Relaxed structures from a DFT study of gaseous Hf(SiH3)4; name: tetrakis(silyl)hafnium

They can include metastable forms and fragments. An ion may have rearranged or come apart. Learned potentials proposed many of the starting structures.

The neutral form of Hf(SiH3)4 (12 H, 1 Hf and 4 Si atoms, singlet), relaxed in ωB97X-D3(BJ):
17
pbc="F F F"
Hf 0.001 0.001 0
Si 0.579 -0.089 -2.652
H 1.387 -1.296 -3.004
H -0.659 -0.131 -3.489
H 1.364 1.107 -3.09
Si -2.087 -1.654 0.526
H -2.168 -2 1.978
H -1.978 -2.942 -0.226
H -3.394 -1.035 0.149
Si -0.66 2.541 0.698
H -1.433 2.581 1.977
H -1.502 3.202 -0.345
H 0.551 3.396 0.891
Si 2.168 -0.797 1.428
H 2.099 -0.334 2.848
H 2.294 -2.287 1.458
H 3.439 -0.261 0.853

The cation of Hf(SiH3)4 (12 H, 1 Hf and 4 Si atoms, charge +1, doublet), relaxed in ωB97X-D3(BJ):
17
pbc="F F F"
Hf -0.078 -0.113 0.672
Si -0.194 -0.583 -2.031
H 0.814 -1.642 -2.258
H -0.51 0.209 -3.238
H 0.359 0.603 -1.128
Si -2.097 -1.474 -0.969
H -1.893 -1.245 0.547
H -2.109 -2.944 -1.098
H -3.377 -0.801 -1.26
Si 0.022 2.394 0.736
H -0.297 3.158 1.971
H -1.334 1.506 0.459
H 0.08 3.335 -0.411
Si 2.295 -0.529 1.868
H 2.52 0.255 3.111
H 2.475 -1.981 2.175
H 3.324 -0.147 0.855

The anion of Hf(SiH3)4 (12 H, 1 Hf and 4 Si atoms, charge -1, doublet), relaxed in ωB97X-D3(BJ):
17
pbc="F F F"
Hf -0.001 -0.001 -0.006
Si -0.152 2.561 0.923
H -1.501 3.199 1.135
H 0.613 3.65 0.213
H 0.45 2.567 2.307
Si -1.448 -1.566 1.701
H -1.134 -1.54 3.175
H -2.88 -1.092 1.649
H -1.567 -3.042 1.419
Si 2.66 -0.591 -0.139
H 3.109 -1.935 -0.651
H 3.275 0.372 -1.125
H 3.511 -0.412 1.092
Si -1.062 -0.405 -2.49
H -2.544 -0.22 -2.692
H -0.48 0.313 -3.681
H -0.849 -1.86 -2.83

The neutral form of Hf(SiH3)3 (9 H, 1 Hf and 3 Si atoms, doublet), relaxed in ωB97X-D3(BJ):
13
pbc="F F F"
Hf 0.127 0.245 -0.384
Si -1.565 -1.597 -1.562
H -1.097 -2.999 -1.328
H -1.691 -1.436 -3.045
H -2.951 -1.504 -1.008
Si -1.028 2.297 1.066
H -1 3.619 0.363
H -0.337 2.501 2.377
H -2.464 2.012 1.371
Si 2.622 -0.644 0.41
H 3.732 -0.201 -0.491
H 2.683 -2.138 0.451
H 2.97 -0.157 1.781

The cation of Hf(SiH3)3 (9 H, 1 Hf and 3 Si atoms, charge +1, singlet), relaxed in ωB97X-D3(BJ):
13
pbc="F F F"
Hf 0.309 0.781 -1.026
Si -1.414 -1.205 -1.397
H -1.185 -2.204 -0.321
H -1.223 -1.831 -2.737
H -2.789 -0.636 -1.306
Si -0.843 1.389 1.134
H -0.453 2.443 -0.076
H -0.114 1.929 2.305
H -2.313 1.54 1.243
Si 2.25 -0.402 0.347
H 3.377 -0.811 -0.539
H 1.662 -1.586 1.025
H 2.736 0.592 1.346

The anion of Hf(SiH3)3 (9 H, 1 Hf and 3 Si atoms, charge -1, singlet), relaxed in ωB97X-D3(BJ):
13
pbc="F F F"
Hf 0.326 -0.376 0.483
Si -1.701 -0.929 -1.237
H -1.619 -2.11 -2.183
H -2.251 0.144 -2.143
H -2.886 -1.312 -0.376
Si -1.282 1.822 0.516
H -1.08 2.582 -0.776
H -1.055 2.913 1.544
H -2.779 1.643 0.592
Si 3.105 -0.979 0.826
H 4.058 0.188 0.896
H 3.73 -1.849 -0.236
H 3.433 -1.736 2.094
